Relaxed structures from a DFT study of C on N's site next to a vacancy of Al in AlN (P63mc)

They can include metastable forms and reference structures, such as a clean host or a free molecule. Learned potentials proposed many of the starting structures, and made any amorphous part.

A periodic cell (Al149CN149, charge -2), relaxed in HSE06:
299
Lattice="15.5237 0 0 -7.7618 13.4439 0 0 0 14.9044" pbc="T T T"
Al 0.002 1.794 0.004
Al 3.106 1.808 0.015
Al 6.207 1.808 0.015
Al 9.311 1.794 0.004
Al 12.418 1.793 0.002
Al -1.55 4.483 0.004
Al 1.56 4.486 0.01
Al 7.753 4.486 0.01
Al 10.863 4.483 0.004
Al -3.105 7.167 0.004
Al 0.013 7.164 0.015
Al 9.3 7.164 0.015
Al 1.564 9.85 0.015
Al 4.657 9.849 0.01
Al 7.749 9.85 0.015
Al -4.662 9.856 0.007
Al -1.548 9.856 0.007
Al -6.212 12.549 0.004
Al 0.002 12.549 0.004
Al 3.104 12.544 0.004
Al 6.209 12.544 0.004
Al -3.105 12.553 0.007
Al 4.657 4.5 0.096
Al 3.12 7.161 0.096
Al 6.193 7.161 0.096
N -0.009 1.789 1.901
N 3.077 1.757 1.903
N 6.236 1.757 1.903
N 9.322 1.789 1.901
N 12.418 1.793 1.9
N 4.657 4.291 1.902
N -1.56 4.476 1.901
N 1.534 4.471 1.902
N 7.779 4.471 1.902
N 10.873 4.476 1.901
N -3.105 7.169 1.899
N -0.045 7.165 1.903
N 9.358 7.165 1.903
N 2.939 7.265 1.902
N 6.374 7.265 1.902
N -4.656 9.86 1.903
N -1.555 9.86 1.903
N 1.534 9.9 1.903
N 4.657 9.879 1.902
N 7.779 9.9 1.903
N -6.211 12.548 1.899
N -3.105 12.545 1.903
N 0 12.548 1.899
N 3.105 12.557 1.901
N 6.208 12.557 1.901
Al 1.544 0.89 2.487
Al 4.657 0.91 2.476
Al 7.769 0.89 2.487
Al 10.869 0.898 2.487
Al 13.968 0.898 2.487
Al 0 3.585 2.486
Al 3.114 3.585 2.476
Al 6.199 3.585 2.476
Al 9.313 3.585 2.486
Al 12.418 3.582 2.487
Al -1.563 6.27 2.487
Al 1.557 6.282 2.476
Al 7.756 6.282 2.476
Al 10.876 6.27 2.487
Al -3.105 8.96 2.482
Al 0.011 8.956 2.476
Al 3.099 8.954 2.476
Al 6.214 8.954 2.476
Al 9.302 8.956 2.476
Al -4.66 11.653 2.482
Al -1.551 11.653 2.482
Al 1.55 11.662 2.487
Al 4.657 11.651 2.486
Al 7.763 11.662 2.487
N 1.538 0.882 4.389
N 4.657 0.887 4.385
N 7.775 0.882 4.389
N 10.87 0.898 4.388
N 13.967 0.898 4.388
N 3.065 3.533 4.386
N 6.248 3.533 4.386
N -0.012 3.578 4.388
N 9.325 3.578 4.388
N 12.418 3.581 4.388
N -1.572 6.269 4.389
N 1.487 6.266 4.386
N 7.826 6.266 4.386
N 10.885 6.269 4.389
N -3.105 8.962 4.386
N -0.009 8.967 4.385
N 3.078 9.023 4.386
N 6.235 9.023 4.386
N 9.322 8.967 4.385
N -4.658 11.652 4.386
N -1.553 11.652 4.386
N 1.547 11.67 4.389
N 4.657 11.665 4.388
N 7.766 11.67 4.389
C 4.657 6.274 4.523
Al 4.657 4.38 4.887
Al 3.016 7.221 4.887
Al 6.297 7.221 4.887
Al -0.003 1.792 4.969
Al 3.092 1.769 4.963
Al 6.221 1.769 4.963
Al 9.316 1.792 4.969
Al 12.418 1.793 4.971
Al -1.555 4.48 4.969
Al 1.551 4.481 4.956
Al 7.762 4.481 4.956
Al 10.868 4.48 4.969
Al -3.105 7.171 4.973
Al -0.027 7.172 4.963
Al 9.34 7.172 4.963
Al -4.656 9.86 4.966
Al -1.555 9.86 4.966
Al 1.537 9.881 4.963
Al 4.657 9.86 4.956
Al 7.776 9.881 4.963
Al -6.209 12.547 4.973
Al -3.105 12.545 4.966
Al -0.001 12.547 4.973
Al 3.105 12.55 4.969
Al 6.208 12.55 4.969
N 4.657 4.472 6.831
N 3.096 7.175 6.831
N 6.217 7.175 6.831
N -0.002 1.791 6.871
N 3.103 1.782 6.867
N 6.21 1.782 6.867
N 9.315 1.791 6.871
N 12.418 1.793 6.872
N -1.555 4.481 6.871
N 1.547 4.478 6.862
N 7.766 4.478 6.862
N 10.868 4.481 6.871
N -3.105 7.173 6.874
N -0.011 7.174 6.867
N 9.324 7.174 6.867
N -4.655 9.861 6.868
N -1.556 9.861 6.868
N 1.543 9.865 6.867
N 4.657 9.865 6.862
N 7.77 9.865 6.867
N -6.208 12.547 6.874
N -3.105 12.544 6.868
N -0.003 12.547 6.874
N 3.103 12.55 6.871
N 6.21 12.55 6.871
Al 0.001 3.586 7.449
Al 3.105 3.585 7.43
Al 6.208 3.585 7.43
Al 9.312 3.586 7.449
Al 1.552 6.274 7.43
Al 4.657 6.274 7.403
Al 7.761 6.274 7.43
Al 3.104 8.962 7.43
Al 6.209 8.962 7.43
Al 4.657 11.65 7.449
Al 1.552 0.896 7.455
Al 4.657 0.894 7.451
Al 7.761 0.896 7.455
Al 10.866 0.896 7.455
Al 13.971 0.896 7.455
Al 12.418 3.585 7.455
Al -1.554 6.274 7.455
Al 10.867 6.274 7.455
Al -3.105 8.964 7.455
Al -0.002 8.964 7.451
Al 9.315 8.964 7.451
Al -4.656 11.651 7.455
Al -1.554 11.651 7.455
Al 1.551 11.652 7.455
Al 7.762 11.652 7.455
N 4.657 0.895 9.349
N -0.001 3.585 9.348
N 3.106 3.585 9.333
N 6.207 3.585 9.333
N 9.314 3.585 9.348
N 1.553 6.275 9.333
N 4.657 6.274 9.311
N 7.76 6.275 9.333
N -0.002 8.963 9.349
N 3.104 8.961 9.333
N 6.209 8.961 9.333
N 9.315 8.963 9.349
N 4.657 11.652 9.348
N 1.551 0.896 9.353
N 7.762 0.896 9.353
N 10.866 0.896 9.353
N 13.97 0.896 9.353
N 12.418 3.585 9.353
N -1.553 6.274 9.353
N 10.866 6.274 9.353
N -3.105 8.964 9.354
N -4.657 11.651 9.354
N -1.554 11.651 9.354
N 1.552 11.652 9.353
N 7.761 11.652 9.353
Al 0 1.794 9.939
Al 3.106 1.798 9.934
Al 6.207 1.798 9.934
Al 9.313 1.794 9.939
Al 12.418 1.793 9.94
Al -1.551 4.481 9.939
Al 1.557 4.484 9.928
Al 4.657 4.488 9.924
Al 7.756 4.484 9.928
Al 10.864 4.481 9.939
Al -3.105 7.17 9.94
Al 0.005 7.169 9.934
Al 3.11 7.167 9.924
Al 6.203 7.167 9.924
Al 9.308 7.169 9.934
Al -4.659 9.858 9.942
Al -1.551 9.858 9.942
Al 1.556 9.855 9.934
Al 4.657 9.853 9.928
Al 7.757 9.855 9.934
Al -6.21 12.548 9.94
Al -3.105 12.55 9.942
Al 0 12.548 9.94
Al 3.105 12.546 9.939
Al 6.208 12.546 9.939
N -0.001 1.793 11.834
N 3.105 1.796 11.829
N 6.208 1.796 11.829
N 9.314 1.793 11.834
N 12.418 1.793 11.836
N -1.552 4.481 11.834
N 1.553 4.482 11.822
N 4.657 4.487 11.817
N 7.76 4.482 11.822
N 10.865 4.481 11.834
N -3.105 7.17 11.835
N 0.003 7.169 11.829
N 3.109 7.167 11.817
N 6.204 7.167 11.817
N 9.31 7.169 11.829
N -4.659 9.858 11.838
N -1.552 9.858 11.838
N 1.554 9.856 11.829
N 4.657 9.857 11.822
N 7.759 9.856 11.829
N -6.21 12.548 11.835
N -3.105 12.549 11.838
N 0 12.548 11.835
N 3.105 12.547 11.834
N 6.208 12.547 11.834
Al 1.555 0.9 12.424
Al 4.657 0.904 12.428
Al 7.758 0.9 12.424
Al 10.865 0.895 12.424
Al 13.972 0.895 12.424
Al 0.006 3.589 12.424
Al 3.111 3.595 12.43
Al 6.202 3.595 12.43
Al 9.307 3.589 12.424
Al 12.418 3.587 12.424
Al -1.548 6.275 12.425
Al 1.563 6.275 12.43
Al 7.75 6.275 12.43
Al 10.861 6.275 12.425
Al -3.105 8.962 12.427
Al 0.006 8.959 12.428
Al 3.109 8.952 12.43
Al 6.204 8.952 12.43
Al 9.307 8.959 12.428
Al 1.553 11.646 12.425
Al 4.657 11.644 12.424
Al 7.76 11.646 12.425
Al -4.658 11.652 12.427
Al -1.552 11.652 12.427
Al 4.657 6.274 12.453
N 1.552 0.897 14.316
N 4.657 0.899 14.321
N 7.761 0.897 14.316
N 10.866 0.896 14.319
N 13.971 0.896 14.319
N -0.003 3.584 14.317
N 3.101 3.589 14.312
N 6.213 3.589 14.312
N 9.316 3.584 14.317
N 12.418 3.585 14.319
N -1.553 6.274 14.316
N 1.553 6.269 14.312
N 4.657 6.274 14.332
N 7.76 6.269 14.312
N 10.866 6.274 14.316
N -3.105 8.963 14.322
N 0.002 8.961 14.321
N 3.109 8.964 14.312
N 6.204 8.964 14.312
N 9.311 8.961 14.321
N -4.657 11.651 14.322
N -1.553 11.651 14.322
N 1.552 11.651 14.316
N 4.657 11.654 14.317
N 7.761 11.651 14.316

A periodic cell (Al149CN149, charge -3, net moment 1 μB), relaxed in HSE06:
299
Lattice="15.5237 0 0 -7.7618 13.4439 0 0 0 14.9044" pbc="T T T"
Al 0.001 1.793 0.01
Al 3.106 1.799 0.007
Al 6.21 1.801 0.004
Al 9.313 1.798 0.008
Al 12.419 1.793 0.01
Al -1.552 4.482 0.01
Al 1.56 4.486 0.007
Al 10.861 4.485 0.01
Al -3.111 7.168 0.008
Al 0.006 7.168 0.007
Al -4.665 9.854 0.004
Al -1.553 9.856 0.007
Al 1.56 9.855 0.004
Al -6.214 12.544 0.008
Al -3.108 12.548 0.007
Al 0.001 12.549 0.007
Al 3.109 12.544 0.008
Al 6.21 12.541 0.01
N 4.664 4.469 1.845
N 3.098 7.182 1.845
N 6.233 7.184 1.84
N 0.001 1.795 1.906
N 3.106 1.794 1.9
N 6.21 1.787 1.896
N 9.315 1.793 1.9
N 12.421 1.794 1.905
N -1.549 4.481 1.906
N 1.56 4.486 1.903
N 7.756 4.473 1.865
N 10.865 4.483 1.904
N -3.104 7.169 1.9
N 0.002 7.171 1.9
N 9.321 7.178 1.866
N -4.654 9.861 1.897
N -1.554 9.859 1.902
N 1.548 9.862 1.896
N 4.646 9.858 1.865
N 7.771 9.861 1.866
N -6.21 12.549 1.9
N -3.106 12.547 1.902
N -0.001 12.547 1.9
N 3.105 12.548 1.9
N 6.21 12.546 1.904
Al 1.557 0.896 2.492
Al 4.66 0.901 2.49
Al 7.762 0.9 2.489
Al 10.865 0.895 2.493
Al 13.973 0.891 2.495
Al 0.012 3.592 2.496
Al 3.132 3.603 2.495
Al 6.208 3.601 2.488
Al 9.295 3.6 2.501
Al 12.415 3.59 2.495
Al -1.55 6.278 2.492
Al 1.581 6.288 2.495
Al 4.694 6.295 2.479
Al 7.748 6.281 2.54
Al 10.845 6.282 2.501
Al 6.209 8.947 2.54
Al -3.11 8.96 2.49
Al 0.005 8.963 2.49
Al 3.118 8.954 2.488
Al 9.299 8.954 2.482
Al -4.662 11.648 2.49
Al 1.556 11.65 2.489
Al 4.66 11.628 2.501
Al 7.759 11.629 2.501
Al -1.553 11.651 2.489
N 7.938 6.163 4.325
N 6.202 9.171 4.325
N 1.558 0.899 4.387
N 4.66 0.883 4.389
N 7.766 0.879 4.387
N 10.868 0.897 4.388
N 13.976 0.901 4.39
N 6.235 3.532 4.381
N 9.333 3.542 4.39
N 0.012 3.592 4.392
N 3.109 3.557 4.389
N 12.426 3.587 4.39
C 4.567 6.222 4.373
N -1.548 6.278 4.387
N 1.53 6.292 4.389
N 10.908 6.282 4.39
N -3.102 8.968 4.387
N -0.01 8.972 4.389
N 3.071 9.011 4.381
N 9.323 8.968 4.376
N -4.651 11.652 4.387
N -1.555 11.65 4.387
N 1.539 11.664 4.387
N 4.63 11.69 4.39
N 7.79 11.683 4.39
Al 0.007 1.796 4.969
Al 3.109 1.789 4.973
Al 6.22 1.78 4.975
Al 9.316 1.784 4.974
Al 12.419 1.793 4.969
Al -1.546 4.486 4.969
Al 1.586 4.501 4.967
Al 4.703 4.458 5.002
Al 7.764 4.504 4.957
Al 10.852 4.491 4.96
Al -3.099 7.173 4.973
Al -0.001 7.176 4.973
Al 3.108 7.222 5.002
Al 9.281 7.153 4.955
Al 4.678 9.85 4.957
Al 7.73 9.839 4.955
Al -4.67 9.851 4.968
Al -1.557 9.86 4.974
Al 1.547 9.875 4.975
Al -3.106 12.543 4.974
Al -0.004 12.546 4.975
Al 6.211 12.531 4.96
Al -6.204 12.551 4.973
Al 3.098 12.554 4.974
N 0.002 1.794 6.871
N 3.102 1.779 6.874
N 6.213 1.775 6.878
N 9.316 1.781 6.876
N 12.42 1.793 6.871
N 4.659 4.429 6.909
N -1.551 4.483 6.871
N 1.555 4.483 6.874
N 7.766 4.457 6.872
N 10.87 4.479 6.868
N -3.099 7.173 6.874
N -0.013 7.175 6.874
N 3.06 7.198 6.909
N 9.328 7.173 6.868
N -4.656 9.86 6.871
N -1.557 9.861 6.874
N 1.538 9.871 6.878
N 4.638 9.875 6.872
N 7.771 9.87 6.868
N -3.105 12.543 6.874
N -0.005 12.545 6.875
N -6.204 12.551 6.874
N 3.095 12.555 6.876
N 6.209 12.552 6.868
N 6.202 7.166 7.311
Al 13.972 0.894 7.449
Al 0.005 3.588 7.45
Al 9.311 3.584 7.446
Al 12.417 3.587 7.449
Al 4.646 6.268 7.403
Al 7.755 6.271 7.426
Al 10.86 6.277 7.444
Al 6.203 8.958 7.426
Al 9.3 8.954 7.442
Al 4.654 11.649 7.446
Al 7.762 11.644 7.444
Al 1.552 0.893 7.456
Al 4.657 0.894 7.456
Al 7.763 0.893 7.458
Al 10.867 0.897 7.457
Al 3.107 3.576 7.461
Al 6.219 3.581 7.463
Al -1.556 6.275 7.456
Al 1.545 6.28 7.461
Al -3.111 8.962 7.453
Al -0.002 8.964 7.456
Al 3.106 8.974 7.463
Al -4.661 11.647 7.453
Al -1.555 11.65 7.458
Al 1.55 11.655 7.458
N 9.328 3.568 9.35
N 10.884 6.271 9.348
N 9.317 8.965 9.349
N 4.649 11.672 9.35
N 7.768 11.668 9.348
N 1.549 0.895 9.356
N 4.655 0.89 9.357
N 7.764 0.89 9.358
N 10.869 0.898 9.357
N 13.971 0.9 9.352
N -0.005 3.582 9.352
N 3.087 3.563 9.361
N 6.215 3.572 9.364
N 12.422 3.583 9.352
N 4.58 6.229 9.361
N 7.83 6.231 9.366
N -1.556 6.272 9.356
N 1.524 6.269 9.361
N -3.104 8.964 9.355
N -0.007 8.964 9.357
N 3.096 8.974 9.364
N 6.206 9.044 9.366
N -4.656 11.652 9.355
N -1.554 11.651 9.358
N 1.548 11.656 9.358
Al 6.203 7.166 9.666
Al -0.001 1.792 9.938
Al 3.101 1.786 9.941
Al 6.21 1.79 9.939
Al 9.317 1.79 9.939
Al 12.42 1.793 9.938
Al -1.553 4.481 9.938
Al 1.549 4.48 9.936
Al 4.647 4.474 9.926
Al 7.774 4.474 9.933
Al 10.866 4.482 9.93
Al -3.105 7.169 9.937
Al -0.008 7.17 9.941
Al 3.093 7.165 9.926
Al 9.321 7.164 9.928
Al -4.663 9.856 9.933
Al -1.556 9.858 9.941
Al 1.55 9.861 9.939
Al 4.657 9.873 9.933
Al 7.76 9.868 9.928
Al -6.211 12.548 9.937
Al -3.107 12.545 9.941
Al -0.002 12.547 9.943
Al 6.209 12.547 9.93
Al 3.104 12.551 9.939
N 6.209 7.17 11.73
N -0.001 1.793 11.839
N 3.102 1.785 11.838
N 6.209 1.78 11.834
N 9.316 1.788 11.838
N 12.42 1.793 11.838
N -1.553 4.481 11.839
N 1.547 4.478 11.833
N 4.654 4.465 11.826
N 7.767 4.465 11.828
N 10.87 4.479 11.831
N -3.102 7.17 11.836
N -0.008 7.172 11.838
N 3.089 7.176 11.826
N 9.329 7.175 11.826
N -4.652 9.862 11.831
N -1.555 9.86 11.839
N 1.541 9.865 11.834
N 4.646 9.872 11.828
N 7.773 9.869 11.826
N -6.208 12.55 11.836
N -3.105 12.545 11.839
N -0.002 12.546 11.841
N 3.102 12.551 11.838
N 6.209 12.552 11.831
Al 1.552 0.895 12.427
Al 4.657 0.895 12.425
Al 7.762 0.897 12.425
Al 10.866 0.896 12.427
Al 13.971 0.894 12.426
Al 0.001 3.586 12.427
Al 3.105 3.586 12.415
Al 6.21 3.583 12.406
Al 9.313 3.587 12.421
Al 12.417 3.586 12.426
Al -1.554 6.274 12.427
Al 1.553 6.274 12.415
Al 4.676 6.285 12.355
Al 7.742 6.285 12.356
Al 10.863 6.274 12.419
Al 6.209 8.941 12.356
Al -3.108 8.961 12.423
Al -0.001 8.963 12.425
Al 3.104 8.965 12.406
Al 9.313 8.962 12.41
Al -4.66 11.649 12.423
Al 4.658 11.65 12.421
Al 7.76 11.648 12.419
Al -1.554 11.651 12.427
Al 1.553 11.651 12.425
N 1.552 0.896 14.323
N 4.657 0.895 14.32
N 7.763 0.895 14.32
N 10.867 0.897 14.323
N 13.972 0.897 14.324
N 0 3.585 14.325
N 3.098 3.582 14.306
N 6.212 3.577 14.294
N 9.319 3.583 14.313
N 12.42 3.585 14.324
N -1.553 6.274 14.323
N 1.546 6.27 14.306
N 4.662 6.277 14.265
N 7.764 6.273 14.263
N 10.87 6.271 14.312
N -3.105 8.962 14.32
N -0.002 8.963 14.32
N 3.099 8.969 14.294
N 6.21 8.965 14.263
N 9.318 8.965 14.3
N -4.658 11.651 14.32
N -1.553 11.651 14.323
N 1.552 11.653 14.32
N 4.658 11.657 14.313
N 7.761 11.656 14.312
Al 4.663 4.49 14.877
Al 7.756 4.493 14.89
Al 3.115 7.171 14.877
Al 6.218 7.175 14.877
Al 9.301 7.168 14.892
Al 4.664 9.848 14.89
Al 7.753 9.849 14.892

A periodic cell (Al149CN149, charge -2), relaxed in DD-r2SCAN (23.6% exact exchange):
299
Lattice="15.468 0 0 -7.734 13.3956 0 0 0 14.8518" pbc="T T T"
Al 0.001 1.788 0.001
Al 3.094 1.801 0.013
Al 6.184 1.802 0.013
Al 9.277 1.788 0.001
Al 12.373 1.786 0
Al -1.545 4.467 0.001
Al 1.554 4.47 0.007
Al 7.724 4.471 0.007
Al 10.823 4.467 0.001
Al -3.095 7.142 0.002
Al 0.012 7.138 0.013
Al 9.266 7.138 0.013
Al -4.646 9.821 0.005
Al -1.544 9.821 0.005
Al 1.558 9.815 0.013
Al 4.639 9.813 0.007
Al 7.72 9.815 0.013
Al -6.191 12.504 0.002
Al -3.095 12.508 0.005
Al 0.001 12.504 0.002
Al 3.093 12.499 0.001
Al 6.185 12.499 0.001
Al 4.639 4.485 0.094
Al 3.108 7.135 0.093
Al 6.17 7.135 0.093
N -0.01 1.782 1.892
N 3.065 1.751 1.894
N 6.212 1.752 1.895
N 9.288 1.783 1.892
N 12.373 1.786 1.891
N 4.639 4.275 1.89
N -1.556 4.459 1.892
N 1.527 4.455 1.892
N 7.751 4.455 1.892
N 10.834 4.46 1.892
N -3.095 7.143 1.89
N -0.046 7.139 1.894
N 9.324 7.139 1.894
N 2.925 7.24 1.889
N 6.353 7.24 1.889
N -4.639 9.825 1.893
N -1.55 9.825 1.893
N 4.639 9.844 1.893
N 1.528 9.864 1.895
N 7.75 9.864 1.894
N -6.19 12.504 1.89
N -3.095 12.501 1.894
N 0 12.504 1.89
N 3.094 12.512 1.892
N 6.184 12.511 1.892
Al 1.538 0.887 2.476
Al 4.639 0.907 2.465
Al 7.74 0.887 2.476
Al 10.829 0.894 2.476
Al 13.917 0.894 2.476
Al -0.001 3.572 2.475
Al 3.102 3.575 2.464
Al 6.175 3.575 2.465
Al 9.279 3.572 2.475
Al 12.373 3.569 2.476
Al -1.558 6.248 2.476
Al 10.836 6.248 2.476
Al 1.551 6.259 2.464
Al 7.727 6.26 2.464
Al -3.095 8.928 2.471
Al 0.01 8.924 2.465
Al 3.089 8.919 2.465
Al 6.19 8.919 2.465
Al 9.268 8.924 2.465
Al -4.644 11.611 2.471
Al -1.546 11.611 2.471
Al 1.544 11.619 2.476
Al 4.639 11.608 2.475
Al 7.734 11.619 2.476
N 1.532 0.88 4.371
N 4.639 0.885 4.367
N 7.746 0.88 4.371
N 10.83 0.895 4.37
N 13.916 0.895 4.37
N 3.053 3.523 4.368
N 6.223 3.524 4.369
N -0.014 3.565 4.37
N 9.291 3.565 4.37
N 12.373 3.568 4.37
N -1.568 6.246 4.371
N 1.479 6.242 4.368
N 7.8 6.243 4.368
N 10.846 6.246 4.371
N -3.095 8.93 4.368
N -0.01 8.935 4.367
N 9.288 8.935 4.367
N 3.067 8.986 4.369
N 6.211 8.988 4.369
N -4.642 11.61 4.368
N -1.548 11.61 4.368
N 1.541 11.628 4.371
N 4.639 11.622 4.37
N 7.738 11.628 4.371
C 4.641 6.258 4.498
Al -0.004 1.785 4.949
Al 3.08 1.764 4.943
Al 6.197 1.764 4.943
Al 9.282 1.785 4.949
Al 4.637 4.363 4.873
Al -1.551 4.463 4.949
Al 1.542 4.464 4.937
Al 7.735 4.465 4.937
Al 10.828 4.463 4.949
Al -0.029 7.146 4.943
Al 9.307 7.146 4.943
Al 2.998 7.192 4.873
Al 6.281 7.194 4.873
Al -4.64 9.825 4.946
Al -1.55 9.825 4.946
Al 1.532 9.845 4.943
Al 4.639 9.824 4.937
Al 7.747 9.845 4.943
Al -3.095 12.501 4.945
Al 3.093 12.505 4.949
Al 6.185 12.505 4.949
Al 12.373 1.786 4.951
Al -3.095 7.145 4.953
Al -6.188 12.503 4.953
Al -0.002 12.503 4.953
N -0.003 1.784 6.844
N 3.091 1.776 6.84
N 6.187 1.776 6.84
N 9.281 1.784 6.844
N 12.373 1.786 6.845
N -1.551 4.465 6.844
N 1.54 4.463 6.836
N 4.639 4.457 6.804
N 7.738 4.463 6.836
N 10.829 4.465 6.844
N -3.095 7.147 6.847
N -0.012 7.148 6.841
N 3.083 7.149 6.806
N 6.196 7.15 6.806
N 9.29 7.149 6.841
N -4.639 9.826 6.841
N -1.551 9.826 6.841
N 1.537 9.83 6.84
N 4.639 9.829 6.836
N 7.741 9.83 6.841
N -6.186 12.502 6.847
N -3.095 12.5 6.841
N -0.003 12.502 6.847
N 3.091 12.505 6.844
N 6.187 12.505 6.844
Al 1.546 0.893 7.426
Al 4.639 0.892 7.422
Al 7.732 0.893 7.426
Al 10.826 0.893 7.427
Al 13.92 0.893 7.427
Al -0.001 3.573 7.421
Al 3.092 3.573 7.402
Al 6.186 3.573 7.402
Al 9.278 3.573 7.421
Al 12.373 3.572 7.427
Al -1.549 6.252 7.426
Al 1.545 6.252 7.403
Al 4.639 6.253 7.375
Al 7.733 6.252 7.403
Al 10.827 6.252 7.426
Al -3.095 8.932 7.426
Al -0.003 8.932 7.422
Al 3.092 8.93 7.402
Al 6.187 8.93 7.402
Al 9.282 8.932 7.422
Al -4.64 11.609 7.426
Al -1.549 11.609 7.426
Al 1.545 11.61 7.426
Al 4.639 11.608 7.421
Al 7.733 11.61 7.426
N 1.545 0.893 9.317
N 4.639 0.892 9.314
N 7.733 0.893 9.317
N 10.826 0.893 9.318
N 13.92 0.893 9.318
N -0.002 3.572 9.313
N 3.094 3.573 9.298
N 6.184 3.573 9.298
N 9.28 3.572 9.313
N 12.373 3.572 9.318
N -1.549 6.251 9.317
N 1.546 6.253 9.299
N 4.639 6.252 9.277
N 7.732 6.253 9.299
N 10.827 6.251 9.317
N -3.095 8.932 9.318
N -0.003 8.931 9.314
N 3.092 8.929 9.298
N 6.187 8.93 9.298
N 9.281 8.931 9.314
N -4.641 11.609 9.318
N -1.549 11.609 9.318
N 1.545 11.61 9.317
N 4.639 11.61 9.312
N 7.733 11.61 9.317
Al 0 1.788 9.901
Al 3.094 1.792 9.897
Al 6.184 1.792 9.897
Al 9.278 1.788 9.901
Al 12.373 1.786 9.903
Al -1.546 4.465 9.901
Al 1.55 4.468 9.891
Al 4.639 4.472 9.887
Al 7.728 4.468 9.891
Al 10.824 4.465 9.901
Al -3.095 7.144 9.903
Al 0.004 7.143 9.897
Al 3.098 7.141 9.887
Al 6.18 7.141 9.887
Al 9.274 7.143 9.897
Al -4.643 9.823 9.904
Al -1.546 9.823 9.904
Al 1.549 9.819 9.897
Al 4.639 9.818 9.891
Al 7.729 9.82 9.897
Al -6.189 12.503 9.903
Al -3.095 12.505 9.904
Al -0.001 12.503 9.903
Al 3.093 12.501 9.901
Al 6.185 12.501 9.901
N -0.002 1.787 11.789
N 3.093 1.79 11.785
N 6.185 1.79 11.785
N 9.28 1.787 11.789
N 12.373 1.786 11.792
N -1.548 4.465 11.789
N 1.547 4.466 11.778
N 4.639 4.471 11.773
N 7.731 4.466 11.778
N 10.826 4.465 11.789
N -3.095 7.144 11.791
N 0.002 7.144 11.785
N 3.097 7.142 11.773
N 6.181 7.142 11.773
N 9.276 7.144 11.785
N -4.643 9.823 11.794
N -1.547 9.823 11.794
N 1.548 9.821 11.785
N 4.639 9.822 11.778
N 7.731 9.821 11.785
N -6.189 12.503 11.791
N -3.095 12.504 11.794
N -0.001 12.503 11.791
N 3.093 12.502 11.789
N 6.185 12.502 11.789
Al 1.549 0.897 12.378
Al 4.639 0.901 12.382
Al 7.729 0.897 12.379
Al 10.825 0.892 12.378
Al 13.921 0.892 12.378
Al 0.005 3.576 12.378
Al 3.099 3.582 12.385
Al 6.179 3.582 12.385
Al 9.273 3.576 12.378
Al 12.373 3.574 12.378
Al -1.543 6.252 12.378
Al 1.557 6.252 12.384
Al 4.639 6.252 12.406
Al 7.721 6.252 12.384
Al 10.821 6.252 12.378
Al -3.095 8.93 12.381
Al 0.005 8.927 12.382
Al 3.097 8.92 12.384
Al 6.181 8.92 12.384
Al 9.273 8.927 12.382
Al -4.642 11.61 12.381
Al -1.547 11.61 12.381
Al 1.547 11.605 12.379
Al 4.639 11.602 12.378
Al 7.731 11.605 12.379
N 1.545 0.893 14.264
N 4.639 0.896 14.269
N 7.733 0.893 14.264
N 10.826 0.893 14.266
N 13.92 0.893 14.266
N -0.004 3.571 14.264
N 3.088 3.576 14.258
N 6.19 3.576 14.258
N 9.282 3.571 14.264
N 12.373 3.572 14.266
N 1.546 6.246 14.258
N 7.733 6.246 14.258
N -1.548 6.251 14.263
N 4.639 6.252 14.277
N 10.826 6.251 14.263
N -3.095 8.931 14.269
N 0.001 8.929 14.269
N 3.097 8.933 14.258
N 6.181 8.933 14.258
N 9.277 8.929 14.269
N -4.641 11.61 14.269
N -1.548 11.61 14.269
N 1.546 11.61 14.264
N 4.639 11.612 14.264
N 7.732 11.61 14.264
